Relaxed structures from a DFT study of these cases:
- an O vacancy with added 2 H near the interface of amorphous HfO2 on amorphous InGa3Zn2O8
- an O vacancy near the interface of amorphous HfO2 on amorphous InGa3Zn2O8

They can include metastable forms and reference structures, such as a clean host or a free molecule. Learned potentials proposed many of the starting structures, and made any amorphous part.

A periodic cell (Ga30H2Hf40In10O159Zn20, charge +2), relaxed in r2SCAN:
261
Lattice="11 0 0 0 11 0 0 0 25.96" pbc="T T T"
Ga 0.905 4.777 0.253
O 0.666 1.283 0.351
Ga 1.865 9.288 0.556
O 4.57 5.679 0.729
O 4.325 10.965 0.653
O 0.678 7.907 0.751
O 3.533 8.424 0.9
Zn 4.796 1.86 1.016
O 10.299 5.766 0.966
In 9.719 2.436 1.067
O 7.69 9.935 1.329
Zn 7.287 0.837 1.712
O 1.879 5.478 1.717
O 7.233 5.858 1.688
Zn 7.131 7.948 1.793
In 9.795 9.84 1.822
O 1.042 10.318 1.901
Ga 1.414 1.293 2.1
O 6.242 2.619 2.142
Zn 5.76 4.576 2.116
Ga 4.536 9.769 2.101
O 3.178 2.015 2.186
O 0.607 3.045 2.337
Ga 0.533 6.752 2.282
O 9.124 7.786 2.291
O 9.338 0.869 2.448
Ga 8.926 5.572 2.541
In 3.486 6.781 2.464
O 8.89 3.696 2.553
Zn 2.706 3.831 2.731
O 5.269 8.08 2.853
O 5.772 0.069 2.995
O 1.709 7.864 3.162
O 4.282 4.954 3.402
O 3.348 10.149 3.465
Zn 7.558 2.842 3.649
O 10.605 5.782 3.57
Zn 4.037 0.992 3.728
Ga 1.493 9.678 3.709
Ga 0.221 4.065 3.868
O 1.171 0.775 4.016
O 10.307 9.681 3.975
O 8.163 6.096 4.258
In 10.08 0.84 4.479
In 9.076 7.985 4.452
Ga 6.759 10.695 4.484
O 1.946 4.281 4.566
Ga 5.465 7.942 4.709
O 7.121 8.93 4.687
O 8.008 1.058 4.901
O 3.462 6.975 4.889
O 10.27 2.991 5.014
O 6.579 3.603 5.086
Ga 3.478 5.133 5.177
O 3.669 1.945 5.3
Ga 7.184 5.242 5.513
O 1.618 9.427 5.585
O 5.867 6.488 5.714
O 5.89 0.305 5.989
In 1.86 1.244 6.005
Ga 2.777 8.148 6.107
Zn 5.022 2.958 6.152
O 4.593 8.778 6.348
O 9.706 7.993 6.429
O 10.784 0.383 6.528
Ga 7.449 1.242 6.746
Zn -0.001 9.392 6.673
Ga 10.423 3.487 6.779
O 4.068 4.6 6.865
Ga 4.742 10.474 7.12
O 10.518 5.263 7.182
O 1.011 2.683 7.292
O 7.866 5.301 7.252
O 3.023 0.068 7.44
Zn 5.658 7.291 7.412
O 9.036 2.398 7.499
O 6.264 2.419 7.575
Ga 9.074 6.697 7.562
O 2.044 7.611 7.714
O 8.277 10.862 7.765
Zn 0.899 6.05 8.141
Ga 9.896 0.742 8.176
O 7.343 7.755 8.279
In 7.635 3.704 8.652
O 0.376 9.946 8.665
O 5.718 10.524 8.672
Ga 4.179 4.764 8.794
Ga 7.384 9.553 8.836
Zn 1.844 2.702 8.934
O 4.54 6.735 8.914
Ga 2.194 10.423 8.954
O 10.163 7.069 9.12
Zn 5.375 1.624 9.181
O 3.774 2.986 9.194
O 2.324 5.614 9.501
Ga 2.823 7.52 9.452
O 5.997 4.683 9.784
O 3.422 9.291 9.785
O 1.925 0.883 10
O 9.915 1.182 10.007
O 9.11 4.32 9.977
Ga 10.653 8.796 9.958
O 7.101 2.12 10.064
O 8.862 9.437 10.092
In 6.245 6.753 10.258
Ga 9.486 6.007 10.52
O 1.177 3.322 10.633
O 1.266 7.915 10.583
O 6.324 8.942 10.567
Ga 4.84 10.086 10.817
O 4.74 0.907 10.858
Zn 0.489 0.446 11.149
Ga 8.353 1.237 11.067
Ga 1.766 5.052 11.247
O 8.105 6.936 11.234
In 3.173 2.155 11.329
In 10.309 3.222 11.543
Zn 6.729 3.425 11.526
O 10.858 5.456 11.615
Ga 7.907 8.905 11.629
O 3.355 4.198 11.721
O 10.915 9.639 11.805
O 5.019 6.73 11.995
O 7.807 10.906 12.208
O 8.425 2.713 12.285
Ga 0.989 8.144 12.47
O 10.684 1.254 12.688
Ga 4.585 5.11 12.669
O 4.766 9.886 12.685
O 1.971 6.386 12.761
O 2.418 1.096 12.977
O 5.698 3.694 13.091
Zn 5.547 8.192 13.227
Zn 9.895 10.523 13.229
O 0.67 3.691 13.282
H 6.994 6.103 13.415
O 7.468 8.519 13.359
O 10.479 7.519 13.457
Zn 3.196 10.426 13.648
Hf 0.135 5.584 13.744
O 2.05 8.722 13.922
Hf 6.943 0.353 14.119
H 6.792 5.855 14.089
Hf 1.035 1.941 14.218
Zn 8.707 7.377 14.345
O 3.97 5.21 14.448
O 9.265 5.266 14.399
Hf 3.016 7.026 14.688
O 8.714 10.459 14.741
O 5.188 1.524 14.834
O 4.864 7.789 14.997
O 0.385 0.135 15.232
O 7.814 1.77 15.246
Hf 4.916 3.538 15.156
O 10.264 2.495 15.281
O 1.366 5.882 15.28
Hf 8.574 3.708 15.418
O 6.022 10.214 15.406
O 2.491 2.695 15.451
O 2.968 10.492 15.605
O 6.633 4.43 15.79
Hf 9.562 0.774 16.047
O 7.928 7.449 16.195
Hf 1.245 9.561 16.334
Hf 4.566 0.344 16.439
Hf 6.169 8.496 16.492
O 2.592 7.667 16.636
O 10.879 7.871 16.674
O 4.426 3.47 17.09
O 0.475 4.082 17.071
O 8.792 4.373 17.237
Hf 0.984 6.179 17.253
Hf 2.248 3.097 17.381
O 10.2 10.266 17.421
Hf 7.048 5.549 17.642
O 5.457 6.982 17.643
O 6.05 1.026 17.698
O 4.782 9.57 17.682
Hf 9.169 8.348 17.777
O 3.436 1.39 17.921
O 9.374 1.747 17.851
O 7.468 9.506 17.891
O 1.957 9.969 18.06
O 2.487 5.033 18.158
O 0.941 1.816 18.52
Hf 3.668 7.942 18.488
Hf 10.277 3.537 18.67
O 8.283 6.733 18.716
Hf 5.313 2.63 18.821
O 6.303 4.384 18.942
O 10.837 5.698 18.882
O 1.7 7.441 19.058
Hf 10.224 0.416 19.172
Hf 6.624 10.898 19.346
Hf 2.74 0.309 19.489
O 10.18 8.334 19.531
O 7.042 1.918 19.866
O 3.91 6.453 19.891
O 8.919 4.361 19.98
O 4.736 0.851 20.058
Hf 1.822 5.578 20.076
O 3.416 9.357 20.075
O 8.553 10.669 20.092
O 0.824 3.828 20.253
O 0.814 10.759 20.294
O 9.915 2.015 20.444
O 4.339 3.42 20.446
Hf 9.505 6.301 20.407
Hf 0.914 8.709 20.59
O 6.269 9.672 20.984
O 2.445 1.608 21.106
Hf 7.795 3.175 21.236
O 0.429 6.705 21.316
O 8.189 7.573 21.326
Hf 4.709 5.262 21.375
Hf 0.6 2.224 21.523
O 6.69 4.841 21.775
Hf 8.246 9.514 21.839
O 2.651 5.459 21.891
Hf 4.45 8.96 21.9
Hf 4.302 1.948 22.039
O 10.38 9.363 21.976
O 5.383 7.113 22.117
O 2.348 8.352 22.125
O 9.142 5.438 22.317
O 6.295 2.101 22.487
O 4.25 10.887 22.509
Hf 7.32 6.564 22.907
O 8.747 2.732 22.969
O 4.309 3.909 22.967
O 0.508 3.419 23.107
O 0.51 0.87 23.213
Hf 1.676 6.717 23.173
O 7.37 8.583 23.509
O 8.775 10.68 23.498
Hf 10.761 10.101 23.799
Hf 9.686 4.327 23.909
O 3.221 1.653 24.013
O 0.362 8.137 23.997
O 4.348 8.863 24.024
Hf 7.146 2.119 24.393
O 3.183 6.317 24.431
O 0.365 5.724 24.542
O 5.889 5.865 24.462
O 6.113 0.221 24.634
O 8.625 6.332 24.616
Hf 3.962 10.803 24.564
Hf 1.315 2.147 24.653
Hf 4.198 4.416 24.876
O 1.953 10.212 24.938
O 8.096 3.799 25.134
Hf 7.561 9.915 25.156
O 5.467 2.917 25.403
Hf 10.226 7.292 25.434
Hf 4.736 7.392 25.363
O 10.729 3.439 25.522
O 2.376 3.767 25.509
O 9.668 9.351 25.556
Zn 7.281 5.394 25.812
O 8.236 1.163 25.863
O 6.407 8.3 25.93

A periodic cell (Ga30H2Hf40In10O159Zn20), relaxed in r2SCAN:
261
Lattice="11 0 0 0 11 0 0 0 25.96" pbc="T T T"
O 6.271 8.391 -0.003
Ga 0.87 4.827 0.183
O 0.64 1.336 0.387
Ga 1.803 9.36 0.551
O 4.514 5.733 0.74
O 4.292 10.99 0.659
O 0.502 8.076 0.833
O 10.271 5.821 0.938
O 3.438 8.456 0.91
Zn 4.774 1.889 0.989
In 9.748 2.441 1.098
O 7.692 9.97 1.294
Zn 7.285 0.855 1.702
O 1.831 5.516 1.662
O 7.181 5.86 1.691
Zn 7.077 7.973 1.77
In 9.783 9.817 1.81
O 1.041 10.375 1.934
Ga 1.408 1.304 2.135
O 6.221 2.623 2.133
Zn 5.708 4.579 2.074
Ga 4.502 9.779 2.092
O 3.162 2.038 2.179
Ga 0.506 6.776 2.261
O 9.021 7.788 2.318
O 0.591 3.051 2.381
O 9.329 0.863 2.471
O 8.888 3.724 2.547
Ga 8.889 5.61 2.524
In 3.462 6.775 2.465
Zn 2.635 3.853 2.702
O 5.232 8.089 2.848
O 5.769 0.066 2.991
O 1.699 7.858 3.163
O 4.241 4.917 3.378
O 3.337 10.169 3.471
Zn 7.545 2.87 3.625
O 10.582 5.805 3.55
Zn 4.049 1.014 3.706
Ga 1.489 9.673 3.72
Ga 0.165 4.081 3.893
O 10.307 9.65 3.968
O 1.162 0.777 4.053
O 8.162 6.064 4.273
In 10.075 0.81 4.506
In 9.054 7.964 4.472
Ga 6.731 10.67 4.49
O 1.901 4.301 4.558
Ga 5.443 7.906 4.706
O 7.098 8.902 4.687
O 8.011 0.99 4.949
O 3.474 6.931 4.866
O 10.224 2.99 5.036
O 6.579 3.578 5.08
Ga 3.47 5.078 5.165
O 3.68 1.953 5.279
Ga 7.201 5.204 5.536
O 1.627 9.386 5.59
O 5.884 6.456 5.706
O 5.872 0.236 6.015
In 1.894 1.218 6.018
Ga 2.756 8.071 6.102
Zn 5.053 2.906 6.17
O 4.566 8.728 6.342
O 9.744 7.92 6.429
O 10.799 0.348 6.549
Zn 0.007 9.348 6.679
Ga 7.471 1.107 6.791
Ga 10.441 3.408 6.813
O 4.076 4.544 6.834
Ga 4.713 10.402 7.156
O 1.059 2.658 7.289
O 7.926 5.218 7.255
O 10.519 5.161 7.31
Zn 5.663 7.256 7.4
O 3.009 0.068 7.462
O 6.321 2.341 7.562
O 9.107 2.317 7.603
Ga 9.112 6.647 7.599
O 2.012 7.488 7.672
O 8.336 10.771 7.814
O 7.406 7.672 8.224
Ga 9.962 0.625 8.268
Zn 0.92 5.932 8.255
O 5.791 10.443 8.637
In 7.681 3.625 8.656
O 0.327 9.924 8.675
Ga 4.169 4.678 8.777
O 4.555 6.69 8.862
Ga 7.435 9.437 8.863
Zn 1.754 2.644 9
Ga 2.154 10.401 8.975
O 3.745 2.852 9.1
Zn 5.457 1.572 9.169
O 10.187 6.996 9.177
Ga 2.867 7.449 9.387
O 2.385 5.522 9.53
O 3.49 9.239 9.499
O 5.986 4.623 9.567
Ga 10.69 8.764 10.047
O 1.865 0.782 10.12
O 9.913 1.058 10.134
O 7.186 2.04 10.077
In 6.312 6.638 10.171
O 8.886 9.39 10.16
O 8.861 4.215 10.368
O 1.399 7.977 10.524
O 6.378 8.818 10.487
O 1.063 3.287 10.641
Ga 9.565 5.921 10.618
Ga 4.855 9.929 10.65
O 4.826 0.752 10.78
Ga 8.263 0.853 11.016
In 3.303 2.044 11.19
O 8.141 6.869 11.19
Zn 0.429 0.384 11.4
Ga 1.857 4.89 11.356
O 3.586 4.098 11.519
Zn 7.168 3.407 11.556
O 0.066 5.613 11.575
Ga 7.887 8.764 11.7
In 10.239 3.103 11.771
O 5.095 6.722 11.864
O 10.989 9.564 11.874
O 7.575 10.624 12.216
Ga 1.216 8.057 12.425
O 4.407 9.461 12.365
O 8.3 2.038 12.492
Ga 4.717 5.096 12.489
O 2.204 6.429 12.758
O 0.069 1.525 12.899
O 2.844 1.15 13.017
O 6.187 4.114 12.97
H 9.575 4.316 13.027
O 1.433 3.972 13.136
Zn 5.546 8.153 13.176
O 10.682 7.534 13.434
O 7.49 8.184 13.416
Zn 3.353 10.34 13.617
Hf 0.142 5.514 13.743
Zn 10.126 9.369 13.823
Hf 7.415 0.748 14.05
Hf 1.574 2.253 14.06
O 2.16 8.665 14.053
O 4.208 5.23 14.317
Zn 8.155 6.846 14.57
O 5.77 1.987 14.701
H 10.735 3.746 14.669
Hf 3.111 6.909 14.66
O 8.806 10.538 14.749
Hf 5.577 3.953 15.04
O 4.871 7.906 14.983
O 0.303 10.418 15.027
O 9.653 5.788 15.118
O 8.587 2.085 15.217
O 1.477 5.78 15.297
O 6.032 10.572 15.261
O 3.182 2.659 15.503
O 7.23 4.99 15.506
O 3.185 10.66 15.542
Hf 9.142 3.984 15.833
O 0.698 1.841 15.868
Hf 9.991 0.717 15.997
Hf 4.61 0.973 16.101
Hf 1.585 9.424 16.133
O 7.762 7.65 16.307
Hf 6.089 8.844 16.451
O 2.648 7.603 16.627
O 10.899 7.947 16.72
O 5.418 3.94 17.048
O 0.003 4.131 17
Hf 1.889 2.943 17.186
Hf 0.851 6.224 17.185
O 10.043 10.326 17.484
O 5.958 1.194 17.596
O 5.39 7.164 17.601
O 8.472 4.294 17.68
Hf 9.102 8.412 17.744
O 9.598 1.839 17.772
Hf 6.828 5.654 17.76
O 3.497 1.798 17.879
O 4.877 9.713 17.908
O 7.451 9.655 17.873
O 2.083 10.046 17.921
O 2.243 4.8 18.056
Hf 3.658 8.056 18.466
O 1.06 1.802 18.656
O 8.214 6.799 18.748
Hf 5.292 2.832 18.802
Hf 10.1 3.638 18.878
O 10.769 5.72 18.913
O 1.642 7.452 18.984
Hf 10.079 0.432 19.182
Hf 6.418 10.921 19.2
Hf 2.678 0.455 19.329
O 6.074 4.774 19.4
O 10.126 8.381 19.533
O 3.822 6.459 19.735
O 6.935 2.084 19.771
O 4.643 0.914 19.985
Hf 1.792 5.58 19.996
O 3.246 9.406 20.102
O 8.378 10.784 20.079
O 8.877 4.492 20.247
O 0.74 10.775 20.187
O 9.839 2.073 20.421
O 4.183 3.425 20.422
O 0.735 3.874 20.352
Hf 9.46 6.461 20.457
Hf 0.932 8.756 20.52
O 6.141 9.716 20.897
O 2.381 1.549 21.145
Hf 4.774 5.297 21.18
Hf 7.645 3.221 21.27
O 0.419 6.758 21.281
O 8.073 7.665 21.335
Hf 0.559 2.213 21.499
O 2.672 5.553 21.797
Hf 8.101 9.612 21.783
Hf 4.377 9.019 21.872
O 10.28 9.421 21.926
Hf 4.228 1.984 21.993
O 6.671 4.88 21.967
O 5.302 7.154 22.024
O 2.279 8.421 22.141
O 6.247 2.113 22.484
O 9.143 5.694 22.495
O 4.26 10.938 22.521
O 8.729 2.753 22.916
O 4.278 3.945 22.898
Hf 7.236 6.667 22.957
O 0.498 3.414 23.099
Hf 1.639 6.753 23.096
O 0.434 0.897 23.219
O 7.141 8.722 23.449
O 8.675 10.73 23.465
Hf 10.662 10.123 23.734
Hf 9.7 4.314 23.826
O 3.187 1.694 24.009
O 0.345 8.19 23.984
O 4.255 8.899 24.016
Hf 7.11 2.2 24.397
O 3.098 6.34 24.425
O 0.302 5.766 24.5
O 5.787 5.947 24.466
Hf 3.938 10.843 24.558
O 6.084 0.305 24.688
Hf 1.286 2.143 24.656
Hf 4.149 4.464 24.778
O 8.426 6.693 24.75
O 8.033 3.963 24.982
O 1.925 10.304 24.954
Hf 7.494 9.931 25.123
O 5.434 2.995 25.4
Hf 10.186 7.339 25.396
Hf 4.626 7.438 25.37
O 10.679 3.476 25.511
O 2.332 3.801 25.46
O 9.604 9.416 25.496
Zn 7.226 5.491 25.794
O 8.221 1.317 25.879

A periodic cell (Ga30H2Hf40In10O159Zn20, charge +4), relaxed in r2SCAN:
261
Lattice="11 0 0 0 11 0 0 0 25.96" pbc="T T T"
Ga 0.89 4.796 0.283
O 0.66 1.303 0.358
Ga 1.865 9.31 0.567
O 4.574 5.694 0.739
O 4.314 10.984 0.67
O 0.668 7.939 0.778
O 3.527 8.441 0.921
Zn 4.803 1.878 1.027
O 10.298 5.78 0.993
In 9.733 2.441 1.079
O 7.699 9.961 1.339
Zn 7.291 0.856 1.715
O 1.881 5.501 1.737
O 7.232 5.869 1.707
Zn 7.145 7.964 1.795
In 9.81 9.856 1.826
O 1.057 10.343 1.914
Ga 1.429 1.305 2.103
Zn 5.77 4.585 2.141
Ga 4.54 9.777 2.109
O 3.188 2.03 2.195
O 6.254 2.628 2.153
O 0.624 3.063 2.333
Ga 0.54 6.778 2.304
O 9.139 7.811 2.283
O 9.352 0.877 2.456
Ga 8.938 5.586 2.533
In 3.489 6.796 2.485
O 8.918 3.71 2.565
Zn 2.708 3.844 2.735
O 5.279 8.086 2.858
O 5.783 0.073 2.993
O 1.718 7.88 3.19
O 4.285 4.958 3.412
O 3.364 10.156 3.481
Zn 7.586 2.842 3.643
O 10.613 5.806 3.592
Zn 4.054 0.998 3.719
Ga 1.51 9.692 3.722
Ga 0.226 4.081 3.858
O 1.188 0.783 4.027
O 10.341 9.684 3.992
O 8.177 6.126 4.245
In 10.105 0.842 4.475
In 9.123 7.986 4.457
Ga 6.792 10.684 4.458
O 1.945 4.276 4.586
Ga 5.506 7.94 4.7
O 7.16 8.925 4.693
O 8.036 1.054 4.892
O 3.464 6.971 4.908
O 10.293 2.993 5.009
O 6.613 3.607 5.083
Ga 3.473 5.135 5.177
O 3.688 1.923 5.308
Ga 7.209 5.255 5.483
O 1.667 9.459 5.617
O 5.876 6.477 5.708
O 5.926 0.291 5.971
In 1.895 1.196 6.01
Zn 5.044 2.961 6.097
Ga 2.811 8.157 6.119
O 4.63 8.776 6.341
O 9.771 7.972 6.449
O 10.813 0.361 6.541
Ga 7.46 1.227 6.717
Zn 0.043 9.385 6.692
Ga 10.489 3.478 6.759
O 4.071 4.578 6.861
Ga 4.793 10.467 7.109
O 7.936 5.303 7.207
O 1.033 2.626 7.318
O 10.58 5.227 7.256
Zn 5.701 7.319 7.386
O 3.091 0.068 7.47
O 6.269 2.408 7.534
O 9.072 2.416 7.483
Ga 9.144 6.673 7.569
O 2.105 7.615 7.754
O 8.306 10.88 7.767
Ga 9.92 0.78 8.137
Zn 0.992 6.051 8.121
O 7.397 7.733 8.272
In 7.651 3.709 8.544
Ga 4.252 4.781 8.745
O 0.479 9.887 8.706
O 5.762 10.485 8.67
Ga 7.446 9.537 8.802
Zn 1.923 2.7 8.921
O 4.578 6.767 8.885
Ga 2.278 10.404 8.97
Zn 5.412 1.647 9.152
O 10.219 6.99 9.171
O 3.818 3.025 9.267
O 2.41 5.606 9.542
Ga 2.896 7.521 9.495
O 6.034 4.724 9.675
O 3.455 9.289 9.907
O 1.982 0.885 9.993
O 9.958 1.164 9.98
O 7.146 2.141 9.989
Ga 10.718 8.726 9.951
O 8.943 4.296 10.116
O 8.937 9.397 10.059
In 6.303 6.771 10.194
O 6.401 8.928 10.546
O 1.218 3.323 10.645
Ga 9.529 5.953 10.573
O 1.302 7.83 10.651
O 4.836 0.901 10.828
Ga 4.957 10.092 10.806
Ga 8.322 1.167 10.961
Zn 0.523 0.337 11.054
Ga 1.808 5.04 11.227
O 8.144 6.903 11.231
In 3.25 2.092 11.311
Zn 7.098 3.619 11.383
In 10.338 3.095 11.45
Ga 7.978 8.847 11.592
O 10.841 5.29 11.737
O 10.934 9.579 11.836
O 4.961 6.83 11.899
O 3.317 4.104 11.954
O 8.521 2.54 12.245
O 7.923 10.84 12.174
Ga 1.046 8.149 12.517
O 10.859 1.258 12.617
Ga 4.652 5.18 12.55
O 5.081 10.014 12.739
O 1.968 6.297 12.795
O 2.581 0.949 12.944
O 6.098 4.117 12.91
Zn 9.827 10.643 13.086
Zn 5.618 8.16 13.215
H 2.054 3.804 13.333
O 7.504 8.453 13.307
O 1.111 3.621 13.537
O 10.543 7.464 13.622
Zn 3.44 10.323 13.684
Hf 0.237 5.59 13.818
O 2.228 8.664 13.887
Hf 6.862 0.333 14.051
H 8.562 5.116 14.05
Hf 1.166 1.56 14.236
O 5.333 1.741 14.448
O 9.407 4.788 14.394
O 4.185 5.233 14.417
Zn 8.897 8.086 14.556
Hf 3.161 7.002 14.734
O 8.717 10.287 14.68
Hf 5.492 3.746 14.923
O 4.917 7.912 14.997
O 0.395 10.822 15.104
O 10.456 2.203 15.237
O 7.901 1.692 15.253
O 1.48 5.878 15.335
O 5.885 10.445 15.47
O 2.484 2.242 15.615
O 3.101 10.569 15.618
O 7.088 4.539 15.732
Hf 8.919 3.405 15.948
Hf 9.6 0.544 15.994
Hf 4.426 1.018 16.227
O 7.941 7.616 16.224
Hf 1.452 9.514 16.343
O 2.668 7.702 16.649
Hf 6.149 8.73 16.585
O 4.744 3.174 16.679
O 10.892 7.887 16.68
O 0.201 4.142 16.923
Hf 0.965 6.229 17.293
Hf 1.951 3.059 17.351
O 5.443 7.034 17.528
O 10.284 10.299 17.472
O 9.294 1.866 17.627
O 8.765 4.479 17.57
Hf 7.079 5.695 17.609
O 5.848 1.016 17.651
Hf 9.197 8.413 17.831
O 7.594 9.703 17.789
O 2.076 10.079 18.032
O 3.346 1.663 18.072
O 2.396 4.902 18.116
O 5.024 9.502 18.134
O 0.727 1.939 18.477
Hf 3.744 7.929 18.556
Hf 5.273 2.704 18.78
Hf 10.212 3.656 18.848
O 6.171 4.492 18.776
O 8.263 6.848 18.759
O 10.843 5.71 18.931
O 1.718 7.439 19.027
Hf 10.14 0.509 19.151
Hf 6.495 10.876 19.294
Hf 2.777 0.339 19.539
O 10.219 8.35 19.561
O 6.971 1.98 19.76
O 3.905 6.395 19.856
O 4.704 0.863 20.086
Hf 1.828 5.591 20.105
O 8.498 10.72 20.064
O 8.886 4.464 20.153
O 3.283 9.361 20.16
O 0.747 10.833 20.205
O 0.808 3.855 20.317
O 9.841 2.102 20.414
O 4.387 3.453 20.479
Hf 9.504 6.411 20.491
Hf 0.948 8.768 20.63
O 6.235 9.726 21.005
O 2.401 1.651 21.12
Hf 7.708 3.165 21.248
O 0.461 6.749 21.316
O 8.149 7.655 21.331
Hf 4.715 5.282 21.437
Hf 0.545 2.227 21.566
O 6.699 4.876 21.803
Hf 8.213 9.594 21.84
O 2.65 5.501 21.91
Hf 4.427 9.005 21.953
O 10.391 9.421 21.969
Hf 4.274 1.987 22.064
O 5.359 7.156 22.105
O 2.321 8.394 22.203
O 9.175 5.62 22.416
O 6.283 2.111 22.482
O 4.224 10.933 22.533
O 8.741 2.791 22.942
O 4.3 3.934 22.996
Hf 7.315 6.636 22.952
O 0.494 3.449 23.116
O 0.499 0.897 23.223
Hf 1.654 6.74 23.213
O 7.342 8.645 23.512
O 8.77 10.723 23.503
Hf 10.754 10.118 23.818
Hf 9.673 4.372 23.922
O 3.206 1.691 24.034
O 0.319 8.151 24.007
O 4.346 8.903 24.051
Hf 7.137 2.152 24.409
O 5.868 5.906 24.458
O 3.168 6.346 24.458
O 0.345 5.749 24.575
Hf 3.946 10.842 24.592
O 6.103 0.261 24.654
Hf 1.302 2.182 24.671
O 8.575 6.408 24.692
Hf 4.183 4.448 24.916
O 1.94 10.229 24.945
O 8.073 3.844 25.114
Hf 7.553 9.952 25.172
O 5.462 2.945 25.417
Hf 4.726 7.424 25.386
O 10.709 3.465 25.528
O 2.361 3.794 25.531
Hf 10.205 7.32 25.471
O 9.662 9.39 25.564
Zn 7.245 5.419 25.828
O 8.233 1.204 25.867
O 6.396 8.336 25.945
